Relaxed structures from a DFT study of a Si vacancy near the interface of SiO2 on 4H-SiC(11-20)

They can include metastable forms and reference structures, such as a clean host or a free molecule. Learned potentials proposed many of the starting structures, and made any amorphous part.

A periodic cell (C160H8O114Si211, charge -1, net moment 3 μB), relaxed in HSE06:
493
Lattice="10.6618 10.0772 0 -10.6618 10.0772 0 0.455 0.5969 26.1351" pbc="T T T"
C -2.558 12.192 0.543
C 8.104 12.19 0.541
C -4.245 9.518 0.62
C 6.413 9.52 0.617
Si -7.862 10.226 0.635
Si 2.799 10.227 0.634
C -7.835 12.15 0.595
C 2.825 12.152 0.594
Si 4.572 5.187 0.738
C -6.11 7.074 0.666
C 4.547 7.075 0.662
C -0.614 7.22 0.75
Si -4.318 7.619 0.675
Si 6.341 7.619 0.669
Si -2.545 10.287 0.731
Si 8.116 10.283 0.733
Si 4.572 15.263 0.739
Si 1.024 2.633 0.782
C 0.935 4.528 0.792
C -4.325 4.595 0.837
Si -0.739 5.35 0.805
C -9.583 9.511 0.761
C 1.077 9.513 0.758
Si 1.023 12.713 0.782
Si -4.332 12.804 0.788
Si 6.331 12.802 0.784
C 0.933 14.608 0.795
C -4.327 14.672 0.839
Si -0.743 15.429 0.811
C -0.611 17.297 0.754
Si 1.173 7.669 0.901
Si 1.175 17.744 0.906
Si 0.126 0.167 2.236
Si -1.641 2.725 2.153
C -3.39 7.106 2.229
C 7.266 7.11 2.217
Si -1.616 7.77 2.244
C -6.986 9.612 2.202
C 3.672 9.614 2.2
C -1.647 9.656 2.239
C 9.015 9.656 2.241
Si -5.212 10.222 2.17
Si 0.126 10.247 2.234
Si 5.449 10.222 2.169
Si -6.963 12.742 2.196
Si 3.698 12.742 2.196
Si -1.642 12.807 2.155
C 0.12 2.052 2.27
C 3.684 4.548 2.251
C -1.633 4.617 2.282
Si -3.41 5.222 2.325
Si 1.913 5.159 2.301
Si -6.94 7.709 2.258
Si 3.719 7.709 2.257
C -5.2 12.108 2.268
C 0.118 12.131 2.27
C 5.461 12.112 2.264
C 3.685 14.626 2.252
C -1.637 14.698 2.288
Si 1.912 15.236 2.304
Si -3.415 15.306 2.333
Si -1.619 17.844 2.252
C 1.983 7.029 2.378
C 1.99 17.106 2.382
C -4.303 9.612 3.73
C 6.355 9.617 3.723
C -7.867 12.13 3.744
C 2.791 12.134 3.743
C -2.528 12.161 3.729
C 8.134 12.163 3.728
Si 1.015 2.678 3.802
C -4.31 4.571 3.821
C 1.019 4.559 3.827
Si -0.747 5.211 3.817
Si 4.581 5.197 3.794
C -6.045 7.096 3.78
C -0.747 7.113 3.786
C 4.611 7.096 3.772
Si -4.279 7.728 3.773
Si 1.035 7.717 3.828
Si 6.375 7.735 3.783
C -9.63 9.607 3.77
C 1.027 9.607 3.767
Si -7.86 10.241 3.755
Si 2.801 10.242 3.755
Si -2.534 10.27 3.768
Si 8.125 10.267 3.772
Si -4.312 12.757 3.792
Si 1.012 12.755 3.803
Si 6.35 12.756 3.79
C -4.316 14.639 3.825
C 1.016 14.636 3.828
Si -0.754 15.293 3.825
Si 4.58 15.273 3.792
C -0.731 17.193 3.79
Si 1.041 17.794 3.832
C 7.333 7.05 5.184
Si 0.134 0.166 5.313
C 0.133 2.057 5.329
Si -1.641 2.691 5.299
C -1.639 4.58 5.336
C 3.69 4.561 5.319
Si -3.416 5.202 5.344
Si 1.923 5.204 5.345
C -3.404 7.1 5.314
C 1.918 7.099 5.342
Si -6.958 7.72 5.313
Si -1.634 7.73 5.322
Si 3.715 7.727 5.309
C -6.97 9.609 5.295
C -1.646 9.621 5.304
C 3.687 9.613 5.289
C 9.021 9.626 5.303
Si -5.196 10.241 5.289
Si 0.137 10.241 5.313
Si 5.465 10.23 5.287
C -5.197 12.13 5.321
C 0.13 12.13 5.33
C 5.458 12.141 5.309
Si -6.975 12.757 5.295
Si -1.643 12.768 5.3
Si 3.687 12.758 5.294
C -1.641 14.647 5.342
C 3.688 14.649 5.322
Si 1.915 15.278 5.346
Si -1.641 17.814 5.333
Si -3.422 15.296 5.35
C 1.93 17.173 5.353
C 4.43 7.042 6.843
C -6.071 7.096 6.844
Si -4.299 7.723 6.845
C -4.308 9.61 6.833
C 6.352 9.769 6.828
Si -7.862 10.242 6.838
Si -2.533 10.246 6.842
Si 2.805 10.239 6.837
Si 8.126 10.234 6.841
C -7.864 12.134 6.835
C -2.535 12.137 6.839
C 2.798 12.136 6.834
C 8.139 12.148 6.839
Si 1.022 2.686 6.865
C -4.306 4.567 6.87
C 1.028 4.574 6.875
Si -0.745 5.208 6.865
Si 4.585 5.209 6.858
C -0.742 7.104 6.856
Si 1.039 7.722 6.872
C -9.637 9.614 6.851
C 1.025 9.612 6.851
Si 6.351 12.744 6.857
Si -4.311 12.763 6.858
Si 1.022 12.76 6.865
C 1.026 14.648 6.875
C -4.308 14.65 6.871
Si -0.752 15.284 6.865
Si 4.584 15.277 6.857
C -0.735 17.18 6.855
Si 1.032 17.801 6.872
C 0.131 2.064 8.406
Si -1.645 2.688 8.382
C -1.636 4.578 8.394
C 3.693 4.562 8.396
Si -3.413 5.203 8.395
Si 1.925 5.209 8.405
C -3.407 7.1 8.38
C 1.915 7.104 8.412
Si -6.962 7.721 8.375
Si -1.633 7.726 8.387
Si 3.709 7.727 8.377
C -6.974 9.609 8.376
C -1.645 9.615 8.38
C 3.683 9.614 8.38
C 9.021 9.619 8.379
Si -5.199 10.242 8.375
Si 0.133 10.245 8.389
Si 5.463 10.23 8.37
C -5.202 12.133 8.393
C 0.129 12.136 8.405
C 5.454 12.143 8.402
Si -6.978 12.759 8.376
Si -1.645 12.763 8.383
Si 3.684 12.759 8.376
C -1.635 14.642 8.39
C 3.691 14.65 8.391
Si -3.414 15.288 8.394
Si 1.918 15.282 8.404
C 1.927 17.178 8.4
Si -1.637 17.809 8.376
Si 0.13 20.325 8.389
C 7.335 7.043 8.516
Si 1.016 2.688 9.948
C -4.299 4.575 9.935
C 1.031 4.575 9.944
Si -0.742 5.208 9.921
Si 4.588 5.202 9.921
C -6.065 7.095 9.899
C -0.74 7.103 9.923
C 4.59 7.094 9.905
Si -4.292 7.724 9.911
Si 1.031 7.728 9.933
Si 6.36 7.731 9.899
C -9.645 9.62 9.929
C -4.313 9.614 9.915
C 1.013 9.62 9.932
C 6.345 9.619 9.918
Si -7.869 10.24 9.913
Si -2.537 10.246 9.914
Si 2.792 10.241 9.912
Si 8.121 10.243 9.908
C -7.874 12.13 9.903
C -2.542 12.138 9.921
C 2.786 12.134 9.903
C 8.12 12.141 9.92
Si -4.319 12.762 9.935
Si 1.014 12.765 9.947
Si 6.343 12.762 9.934
C -4.304 14.641 9.935
C 1.03 14.652 9.942
Si -0.747 15.289 9.914
Si 4.588 15.278 9.923
C -0.723 17.183 9.92
Si 1.039 17.805 9.93
C -3.379 7.104 11.441
C 7.277 7.107 11.45
Si -6.953 7.711 11.424
Si 3.706 7.711 11.425
C -1.654 9.621 11.45
C 9.007 9.621 11.446
Si -5.219 10.25 11.448
Si 5.443 10.25 11.447
Si -6.993 12.756 11.429
Si 3.668 12.756 11.429
C -1.629 14.657 11.449
Si -1.613 17.81 11.446
C 0.11 2.079 11.508
Si -1.66 2.689 11.455
C -1.627 4.578 11.453
C 3.697 4.561 11.46
Si -3.403 5.206 11.46
Si 1.932 5.209 11.474
C 1.93 7.103 11.462
Si -1.61 7.735 11.455
C -6.982 9.6 11.451
C 3.678 9.602 11.453
Si 0.12 10.259 11.468
C -5.218 12.139 11.478
C 5.443 12.143 11.479
C 0.109 12.158 11.509
Si -1.661 12.77 11.455
C 3.697 14.638 11.458
Si -3.407 15.289 11.454
Si 1.931 15.286 11.471
C 1.937 17.18 11.459
Si 0.119 20.334 11.465
C -6.008 7.035 12.895
C 4.651 7.036 12.899
Si -4.276 7.74 12.947
C -7.929 12.111 12.908
C 2.732 12.112 12.908
C -4.282 4.57 13.015
C 1.081 4.621 13.046
Si -0.711 5.231 12.962
Si 4.599 5.159 12.998
C -0.706 7.113 12.998
Si 1.075 7.745 13.006
Si 6.384 7.741 12.95
C -4.356 9.629 12.981
C 0.999 9.621 13.004
C 6.303 9.631 12.983
Si -7.897 10.231 12.98
Si -2.578 10.228 12.978
Si 2.766 10.232 12.982
Si 8.083 10.225 12.974
C -2.579 12.125 12.989
C 8.083 12.124 12.988
Si -4.333 12.765 13.029
Si 6.329 12.763 13.03
C -4.283 14.648 13.014
C 1.081 14.7 13.044
Si 4.599 15.235 12.997
Si -0.713 15.31 12.958
C -0.706 17.191 12.994
Si 1.074 17.821 13.003
C 0.999 19.697 13.001
Si 1.015 2.723 13.055
Si 1.015 12.802 13.056
Si -1.686 2.732 14.431
Si -6.801 7.685 14.388
Si 3.86 7.686 14.391
Si -7.094 12.673 14.425
Si 3.568 12.674 14.425
Si -1.686 12.812 14.432
C -1.626 4.613 14.47
Si -3.377 5.303 14.488
C -3.399 7.164 14.496
C 2.077 7.21 14.529
C 7.261 7.165 14.5
Si -1.64 7.703 14.516
C -6.947 9.526 14.477
C 3.714 9.527 14.48
C -1.675 9.559 14.458
C 8.987 9.559 14.456
Si 0.034 10.22 14.5
Si 10.695 10.219 14.498
C -1.626 14.691 14.468
Si -3.379 15.382 14.487
C 2.078 17.287 14.525
Si -1.641 17.78 14.513
C 0.058 2.04 14.585
C 3.724 4.499 14.582
Si 1.993 5.329 14.589
Si -5.218 10.224 14.565
Si 5.444 10.225 14.567
C -5.306 12.121 14.557
C 0.058 12.119 14.586
C 5.356 12.122 14.559
C 3.724 14.577 14.581
Si 1.992 15.407 14.587
H -2.168 9.936 15.361
H 8.493 9.935 15.358
H -7.783 12.163 15.626
H 2.878 12.166 15.627
O -5.902 7.274 15.726
O 4.758 7.275 15.731
O 0.961 5.065 15.818
O -0.963 6.926 15.842
O -7.605 9.484 15.785
O -4.463 9.473 15.821
O 3.055 9.486 15.787
O 6.198 9.474 15.824
O 0.962 15.142 15.815
O -0.96 17.004 15.839
O 0.561 19.546 15.85
O -4.233 5.014 15.851
Si -0.645 5.319 15.899
Si 1.784 8.415 15.949
O 0.559 9.469 15.852
O -5.186 12.77 15.853
O 5.476 12.773 15.854
O -4.232 15.089 15.851
Si -0.644 15.398 15.897
Si 1.784 18.492 15.947
O 0.334 2.439 15.973
Si -4.368 7.829 15.961
Si 6.294 7.83 15.964
O -2.205 12.425 15.957
O 8.456 12.423 15.957
O 0.335 12.517 15.974
Si -5.672 14.357 15.976
Si 4.989 14.359 15.976
Si -0.974 2.817 16.927
Si -0.974 12.897 16.927
O -1.057 4.434 17.205
O -1.056 14.514 17.204
O 1.662 7.631 17.346
O 1.665 17.708 17.345
O 4.362 4.594 17.418
O -3.731 7.507 17.424
O 6.931 7.507 17.427
O 4.361 14.676 17.418
O -0.972 2.089 18.333
O -0.972 12.169 18.333
Si 1.716 7.808 18.944
Si -3.51 8.13 18.914
Si 7.153 8.129 18.916
Si 1.716 17.884 18.943
O -2.071 8.882 18.984
O 8.592 8.881 18.987
Si -6.117 14.36 18.981
Si 4.545 14.362 18.981
O -7.374 8.056 19.234
O 3.287 8.058 19.234
O -4.819 9.055 19.155
O 5.844 9.054 19.157
O 0.609 8.923 19.346
O -6.668 12.899 19.3
O 3.991 12.901 19.297
O 0.61 18.999 19.346
O -4.558 14.409 19.37
O 6.105 14.409 19.368
O -6.947 10.447 19.625
O 3.718 10.449 19.626
O 1.386 6.486 19.827
O 1.388 16.562 19.826
Si -1.342 2.134 19.899
O 3.727 5.334 19.867
Si -6.267 9.034 19.865
Si 4.396 9.035 19.866
Si -1.342 12.212 19.899
O 3.73 15.412 19.869
Si -0.841 9.224 20.002
Si -0.839 19.3 20.004
O -3.473 7.083 20.135
O 7.189 7.081 20.136
O -2.89 12.559 20.136
O 7.772 12.559 20.136
O 1.717 2 20.271
Si -7.356 11.831 20.261
Si 3.306 11.833 20.26
O 1.717 12.077 20.272
O -0.984 10.757 20.447
O 9.679 10.757 20.448
Si 6.873 13.787 20.648
O -0.487 3.217 20.73
O -0.486 13.295 20.731
Si -3.79 13.786 20.65
Si 2.458 5.719 20.779
Si 2.459 15.797 20.779
Si 0.993 2.995 21.316
O -2.931 4.882 21.331
Si 0.993 13.073 21.317
O -2.932 14.958 21.334
O 1.746 4.417 21.393
O -0.934 8.437 21.4
O -6.08 8.665 21.424
O 4.581 8.665 21.424
O 1.747 14.495 21.393
O -0.93 18.515 21.403
Si -3.491 6.368 21.584
Si -3.491 16.444 21.585
O -6.927 11.863 21.813
O 3.735 11.868 21.812
O -4.843 13.317 21.756
O 5.82 13.322 21.755
O 3.018 6.621 22.005
O 3.017 16.7 22.006
O -5.008 6.383 22.159
O 5.654 6.383 22.16
Si -6.261 7.381 22.389
Si 4.4 7.38 22.389
O -2.554 7.025 22.719
Si -5.65 12.292 22.684
Si 5.013 12.296 22.683
O -2.551 17.101 22.718
O 1.014 2.327 22.797
Si -1.672 8.371 22.827
O 1.014 12.406 22.798
Si -1.67 18.447 22.829
O -4.747 11.016 23.014
O 5.916 11.02 23.01
O -2.667 9.593 23.149
O 7.996 9.592 23.148
O -6.273 7.888 23.916
O 4.387 7.889 23.914
Si 7.204 10.751 23.949
O -0.532 8.287 23.977
Si -3.458 10.75 23.952
O -2.571 12.107 23.962
O 8.093 12.108 23.957
O -6.126 12.992 24.044
O 4.537 12.995 24.043
O -0.532 18.362 23.981
O -0.616 3.776 24.076
O -0.618 13.854 24.076
Si 0.863 3.142 24.183
Si 0.862 13.222 24.184
O 2.229 4.024 24.363
O 2.229 14.104 24.363
O -3.061 4.559 24.463
O -3.063 14.636 24.465
Si -2.008 3.305 24.781
Si -2.01 13.385 24.783
Si 3.643 3.665 25.143
Si 3.642 13.744 25.142
Si -6.705 8.344 25.394
Si 3.955 8.345 25.392
Si -0.362 8.977 25.423
O -4.176 10.472 25.404
O 6.486 10.479 25.4
Si -0.361 19.052 25.427
Si -2.89 5.787 25.536
O -3.212 7.406 25.484
O 7.441 7.404 25.473
O -6.791 9.981 25.497
O 3.868 9.982 25.495
O -1.517 10.109 25.544
O 9.146 10.106 25.545
Si -2.894 15.865 25.538
O 0.77 2.451 25.646
O 4.322 5.089 25.552
O 0.961 9.954 25.552
O 0.769 12.531 25.647
O 4.322 15.168 25.553
O 0.963 20.028 25.555
O -1.283 5.641 25.706
O 2.466 7.743 25.714
H 6.018 12.97 25.748
O -1.286 15.72 25.71
O 2.471 17.818 25.72
H -4.645 12.966 25.753
H 1.915 5.525 26.058
H 1.911 15.606 26.06

A periodic cell (C160H8O114Si211, charge -2, net moment 2 μB), relaxed in HSE06:
493
Lattice="10.6618 10.0772 0 -10.6618 10.0772 0 0.455 0.5969 26.1351" pbc="T T T"
C -2.557 12.192 0.543
C 8.105 12.189 0.538
C -4.243 9.517 0.622
C 6.409 9.522 0.605
Si -7.86 10.225 0.637
Si 2.799 10.226 0.635
C -7.835 12.149 0.594
C 2.824 12.152 0.594
Si 4.572 5.186 0.737
C -6.106 7.074 0.665
C 4.545 7.074 0.655
C -0.615 7.22 0.75
Si -4.315 7.619 0.677
Si 6.343 7.618 0.65
Si -2.544 10.288 0.733
Si 8.115 10.279 0.731
Si 4.573 15.263 0.741
C -0.607 17.297 0.749
Si 1.024 2.632 0.784
C 0.934 4.527 0.791
C -4.324 4.594 0.837
Si -0.738 5.349 0.807
C -9.581 9.51 0.76
C 1.076 9.513 0.759
Si 1.022 12.714 0.786
Si -4.332 12.806 0.789
Si 6.331 12.8 0.785
C 0.931 14.608 0.794
C -4.328 14.672 0.836
Si -0.747 15.431 0.813
Si 1.172 7.668 0.903
Si 1.177 17.742 0.906
Si 0.126 0.163 2.237
Si -1.64 2.722 2.154
C 3.682 4.546 2.247
C -3.389 7.105 2.23
C 7.263 7.114 2.178
Si -1.615 7.769 2.246
C -6.984 9.611 2.202
C 3.673 9.613 2.197
C -1.647 9.655 2.239
C 9.016 9.655 2.236
Si -5.211 10.222 2.172
Si 0.127 10.248 2.236
Si 5.452 10.217 2.167
Si -6.961 12.742 2.197
Si 3.699 12.74 2.197
Si -1.644 12.812 2.159
C 0.121 2.05 2.27
C -1.633 4.616 2.282
Si -3.409 5.221 2.327
Si 1.914 5.157 2.302
Si -6.937 7.708 2.259
Si 3.724 7.706 2.256
C -5.2 12.106 2.267
C 0.117 12.131 2.271
C 5.461 12.11 2.261
C 3.685 14.625 2.252
C -1.639 14.699 2.287
Si 1.91 15.236 2.306
Si -3.419 15.316 2.335
Si -1.621 17.839 2.252
C 1.982 7.028 2.376
C 1.997 17.105 2.378
C -4.302 9.61 3.731
C 6.357 9.612 3.712
C -7.866 12.129 3.743
C 2.791 12.133 3.743
C -2.529 12.161 3.729
C 8.134 12.162 3.726
Si 1.016 2.675 3.804
C -4.31 4.569 3.821
C 1.019 4.556 3.826
Si -0.746 5.209 3.818
Si 4.585 5.196 3.793
C -6.044 7.095 3.781
C -0.746 7.111 3.787
C 4.616 7.092 3.762
Si -4.279 7.728 3.775
Si 1.037 7.715 3.829
Si 6.404 7.711 3.79
C -9.627 9.606 3.768
C 1.028 9.605 3.767
Si -7.86 10.239 3.756
Si 2.803 10.239 3.754
Si -2.533 10.273 3.77
Si 8.124 10.261 3.771
Si -4.312 12.764 3.794
Si 1.011 12.757 3.805
Si 6.352 12.753 3.789
C -4.32 14.636 3.82
C 1.015 14.636 3.827
Si -0.761 15.303 3.83
Si 4.58 15.272 3.793
C -0.719 17.197 3.782
Si 1.04 17.792 3.829
C 7.316 7.057 5.169
Si 0.128 0.158 5.312
C 0.133 2.053 5.329
Si -1.64 2.687 5.298
C -1.639 4.578 5.336
C 3.69 4.557 5.318
Si -3.415 5.2 5.345
Si 1.927 5.201 5.345
C -3.403 7.098 5.315
C 1.921 7.096 5.341
Si -6.962 7.718 5.314
Si -1.633 7.729 5.323
Si 3.723 7.721 5.298
C -6.97 9.607 5.295
C -1.645 9.619 5.304
C 3.691 9.609 5.287
C 9.02 9.62 5.298
Si -5.196 10.242 5.291
Si 0.138 10.241 5.314
Si 5.469 10.225 5.273
C -5.196 12.128 5.321
C 0.129 12.128 5.33
C 5.459 12.139 5.307
Si -6.972 12.755 5.295
Si -1.645 12.778 5.302
Si 3.687 12.756 5.295
C -1.644 14.647 5.342
C 3.688 14.648 5.322
Si -3.425 15.345 5.341
Si 1.911 15.278 5.347
Si -1.687 17.789 5.321
C 1.928 17.173 5.353
C 4.403 7.028 6.845
C -6.07 7.094 6.844
Si -4.299 7.722 6.845
C -4.307 9.608 6.833
C 6.351 9.804 6.828
Si -7.866 10.239 6.837
Si -2.533 10.25 6.842
Si 2.81 10.235 6.837
Si 8.137 10.227 6.84
C -7.864 12.132 6.835
C -2.535 12.136 6.84
C 2.798 12.133 6.835
C 8.14 12.146 6.838
Si 1.023 2.682 6.865
C -4.306 4.565 6.87
C 1.029 4.572 6.875
Si -0.744 5.206 6.865
Si 4.598 5.198 6.858
C -0.74 7.103 6.856
Si 1.043 7.72 6.872
C -9.639 9.611 6.851
C 1.027 9.61 6.852
Si 6.352 12.739 6.857
Si -4.308 12.779 6.857
Si 1.02 12.761 6.865
C 1.024 14.648 6.875
C -4.301 14.652 6.87
Si -0.762 15.289 6.865
Si 4.583 15.275 6.857
C -0.749 17.179 6.854
Si 1.013 17.796 6.871
C 0.131 2.061 8.407
Si -1.644 2.684 8.382
C -1.636 4.576 8.395
C 3.693 4.558 8.397
Si -3.412 5.201 8.395
Si 1.928 5.206 8.405
C -3.406 7.098 8.38
C 1.916 7.101 8.414
Si -6.967 7.719 8.373
Si -1.632 7.726 8.386
Si 3.715 7.721 8.389
C -6.974 9.608 8.376
C -1.644 9.613 8.38
C 3.687 9.609 8.383
C 9.02 9.614 8.382
Si -5.2 10.244 8.373
Si 0.134 10.245 8.388
Si 5.466 10.226 8.384
C -5.2 12.132 8.393
C 0.128 12.136 8.406
C 5.455 12.143 8.405
Si -6.976 12.758 8.376
Si -1.648 12.773 8.381
Si 3.684 12.758 8.376
C -1.64 14.644 8.39
C 3.69 14.648 8.392
Si -3.419 15.339 8.398
Si 1.914 15.283 8.403
C 1.925 17.178 8.399
Si -1.686 17.785 8.381
Si 0.124 20.316 8.389
C 7.311 7.056 8.515
Si 1.016 2.685 9.946
C -4.299 4.574 9.936
C 1.031 4.573 9.945
Si -0.741 5.206 9.92
Si 4.593 5.201 9.922
C -6.066 7.094 9.898
C -0.739 7.101 9.924
C 4.594 7.091 9.915
Si -4.293 7.724 9.909
Si 1.033 7.727 9.934
Si 6.389 7.708 9.889
C -9.643 9.62 9.93
C -4.313 9.613 9.915
C 1.014 9.619 9.934
C 6.347 9.614 9.928
Si -7.871 10.239 9.912
Si -2.538 10.248 9.912
Si 2.794 10.238 9.914
Si 8.12 10.237 9.905
C -7.873 12.128 9.904
C -2.542 12.138 9.922
C 2.785 12.132 9.904
C 8.12 12.14 9.922
Si -4.319 12.769 9.932
Si 1.012 12.767 9.945
Si 6.344 12.76 9.935
C -4.308 14.64 9.938
C 1.028 14.652 9.943
Si -0.754 15.297 9.908
Si 4.587 15.277 9.921
C -0.715 17.186 9.924
Si 1.035 17.803 9.931
C -3.379 7.103 11.44
Si -6.953 7.71 11.423
Si 3.711 7.708 11.427
C -1.654 9.621 11.45
C 9.007 9.621 11.449
Si 5.447 10.245 11.448
Si -5.219 10.251 11.446
Si -6.992 12.756 11.428
Si 3.669 12.754 11.428
C -1.631 14.659 11.45
Si -1.617 17.805 11.444
C 0.11 2.078 11.509
Si -1.66 2.687 11.453
C -1.627 4.577 11.453
C 3.695 4.559 11.463
Si -3.402 5.205 11.459
Si 1.933 5.208 11.474
C 1.93 7.102 11.465
C 7.274 7.111 11.48
Si -1.61 7.735 11.453
C -6.981 9.599 11.451
C 3.678 9.601 11.457
Si 0.12 10.259 11.467
C -5.218 12.138 11.479
C 5.443 12.142 11.482
C 0.108 12.158 11.509
Si -1.662 12.775 11.452
C 3.697 14.637 11.458
Si -3.41 15.297 11.451
Si 1.929 15.287 11.469
C 1.941 17.18 11.462
Si 0.118 20.331 11.464
C -6.005 7.034 12.895
C 4.649 7.035 12.908
Si -4.275 7.74 12.945
C -7.93 12.109 12.908
C 2.731 12.111 12.909
C -4.282 4.569 13.016
C 1.08 4.62 13.048
Si -0.711 5.23 12.961
Si 4.599 5.159 12.998
C -0.707 7.113 12.999
Si 1.075 7.744 13.006
Si 6.386 7.74 12.963
C -4.356 9.628 12.98
C 0.998 9.621 13.005
C 6.302 9.632 12.993
Si -7.897 10.23 12.978
Si -2.578 10.229 12.975
Si 2.766 10.231 12.982
Si 8.083 10.223 12.974
C -2.58 12.125 12.989
C 8.082 12.123 12.99
Si -4.334 12.767 13.027
Si 6.328 12.761 13.03
C -4.284 14.647 13.019
C 1.08 14.7 13.044
Si 4.599 15.235 12.995
Si -0.716 15.312 12.955
C -0.705 17.192 13.001
Si 1.073 17.819 13.001
C 1 19.696 13.002
Si 1.015 2.722 13.054
Si 1.014 12.802 13.053
Si -1.686 2.731 14.43
Si -6.8 7.683 14.386
Si 3.859 7.686 14.395
Si -7.094 12.671 14.424
Si 3.567 12.674 14.424
Si -1.687 12.813 14.43
C -1.627 4.612 14.471
Si -3.378 5.303 14.487
C -3.399 7.163 14.496
C 2.074 7.211 14.532
C 7.259 7.166 14.518
Si -1.64 7.704 14.515
C -6.946 9.524 14.476
C 3.712 9.528 14.484
C -1.676 9.559 14.457
C 8.987 9.558 14.459
Si 0.032 10.221 14.499
Si 10.695 10.217 14.497
C -1.627 14.692 14.471
Si -3.381 15.383 14.491
C 2.08 17.287 14.526
Si -1.641 17.779 14.517
C 0.058 2.039 14.586
C 3.722 4.497 14.585
Si 1.992 5.328 14.589
Si -5.217 10.224 14.562
Si 5.444 10.226 14.571
C -5.307 12.12 14.556
C 0.057 12.119 14.585
C 5.354 12.123 14.562
C 3.724 14.578 14.58
Si 1.991 15.406 14.584
H -2.17 9.936 15.359
H 8.493 9.936 15.361
H -7.782 12.16 15.626
H 2.878 12.171 15.628
O -5.902 7.274 15.727
O 4.753 7.278 15.74
O 0.96 5.065 15.82
O -0.965 6.926 15.843
O -7.603 9.483 15.785
O -4.463 9.473 15.821
O 3.05 9.489 15.79
O 6.193 9.476 15.834
O 0.963 15.142 15.816
O -0.958 17.005 15.846
O -4.233 5.016 15.851
Si -0.646 5.32 15.898
Si 1.78 8.417 15.948
O 0.554 9.47 15.854
O -5.187 12.768 15.855
O 5.475 12.776 15.858
O -4.233 15.085 15.857
Si -0.644 15.398 15.896
Si 1.785 18.492 15.943
O 0.562 19.547 15.852
O 0.334 2.438 15.975
Si -4.368 7.83 15.958
Si 6.29 7.831 15.971
O -2.205 12.425 15.958
O 8.455 12.424 15.957
O 0.335 12.516 15.975
Si -5.673 14.354 15.974
Si 4.988 14.361 15.973
Si -0.975 2.819 16.925
Si -0.973 12.898 16.925
O -1.057 4.436 17.206
O -1.053 14.514 17.206
O 1.659 7.634 17.347
O 1.667 17.71 17.344
O 4.358 4.59 17.418
O -3.73 7.511 17.423
O 6.923 7.509 17.438
O 4.361 14.68 17.417
O -0.975 2.092 18.333
O -0.971 12.17 18.334
Si 1.716 7.811 18.943
Si -3.509 8.133 18.911
Si 7.15 8.134 18.921
Si 1.717 17.887 18.941
O -2.069 8.887 18.985
O 8.591 8.884 18.991
Si -6.118 14.36 18.98
Si 4.545 14.364 18.978
O -7.372 8.056 19.236
O 3.288 8.06 19.233
O -4.818 9.058 19.155
O 5.844 9.066 19.166
O 0.611 8.927 19.349
O -6.667 12.9 19.305
O 3.995 12.902 19.294
O 0.611 19.003 19.345
O -4.558 14.41 19.369
O 6.106 14.412 19.365
O -6.948 10.448 19.621
O 3.71 10.451 19.628
O 1.387 6.489 19.827
O 1.389 16.565 19.825
Si -1.343 2.136 19.899
O 3.727 5.335 19.864
Si -6.266 9.036 19.865
Si 4.394 9.039 19.868
Si -1.342 12.216 19.899
O 3.729 15.411 19.869
Si -0.839 9.228 20.004
Si -0.838 19.302 20.005
O -3.471 7.086 20.133
O 7.186 7.085 20.139
O -2.89 12.561 20.137
O 7.771 12.561 20.139
O 1.717 1.999 20.273
Si -7.356 11.83 20.263
Si 3.306 11.838 20.26
O 1.717 12.085 20.271
O -0.983 10.762 20.448
O 9.681 10.76 20.447
Si 6.872 13.791 20.648
O -0.486 3.219 20.729
O -0.487 13.299 20.73
Si -3.792 13.787 20.65
Si 2.458 5.72 20.777
Si 2.46 15.8 20.779
Si 0.992 2.996 21.317
O -2.93 4.887 21.327
Si 0.992 13.078 21.319
O -2.936 14.96 21.333
O 1.746 4.418 21.39
O -0.933 8.44 21.4
O -6.079 8.669 21.424
O 4.576 8.666 21.426
O 1.745 14.501 21.394
O -0.925 18.517 21.402
Si -3.49 6.372 21.582
Si -3.492 16.447 21.587
O -6.925 11.855 21.814
O 3.736 11.874 21.811
O -4.847 13.317 21.753
O 5.815 13.333 21.753
O 3.017 6.621 22.003
O 3.02 16.704 22.003
O -5.006 6.387 22.155
O 5.653 6.386 22.162
Si -6.259 7.385 22.39
Si 4.398 7.382 22.391
O -2.551 7.028 22.716
Si -5.649 12.291 22.686
Si 5.014 12.302 22.682
O -2.546 17.104 22.712
O 1.014 2.328 22.797
Si -1.67 8.374 22.829
O 1.014 12.409 22.797
Si -1.667 18.45 22.829
O -4.741 11.019 23.014
O 5.924 11.028 22.997
O -2.666 9.595 23.146
O 7.997 9.597 23.139
O -6.269 7.892 23.915
O 4.379 7.893 23.913
Si 7.209 10.757 23.943
O 8.099 12.113 23.947
O -0.531 8.289 23.978
Si -3.453 10.752 23.956
O -2.566 12.109 23.96
O -6.128 12.991 24.042
O 4.538 12.997 24.043
O -0.528 18.367 23.977
O -0.614 3.779 24.073
O -0.616 13.855 24.076
Si 0.864 3.144 24.185
Si 0.863 13.224 24.186
O 2.231 4.023 24.359
O 2.232 14.104 24.359
O -3.059 4.562 24.461
O -3.061 14.634 24.46
Si -2.006 3.307 24.782
Si -2.008 13.387 24.787
Si 3.643 3.665 25.145
Si 3.643 13.743 25.146
O 7.422 7.399 25.44
Si -6.701 8.346 25.397
Si 3.95 8.344 25.395
Si -0.363 8.978 25.426
O -4.173 10.471 25.404
O 6.485 10.492 25.389
Si -0.359 19.052 25.429
O 4.322 5.088 25.548
Si -2.889 5.786 25.538
O -3.208 7.406 25.483
O -6.788 9.982 25.496
O 3.865 9.982 25.492
O -1.519 10.109 25.543
O 9.145 10.106 25.538
Si -2.899 15.866 25.535
O 0.77 2.452 25.646
O 0.958 9.957 25.552
O 0.771 12.532 25.646
O 4.324 15.168 25.552
O 0.963 20.031 25.553
O -1.281 5.64 25.706
O 2.459 7.745 25.71
H 6.019 12.975 25.746
O -1.29 15.724 25.709
O 2.474 17.82 25.716
H -4.642 12.964 25.753
H 1.916 5.525 26.058
H 1.909 15.606 26.06
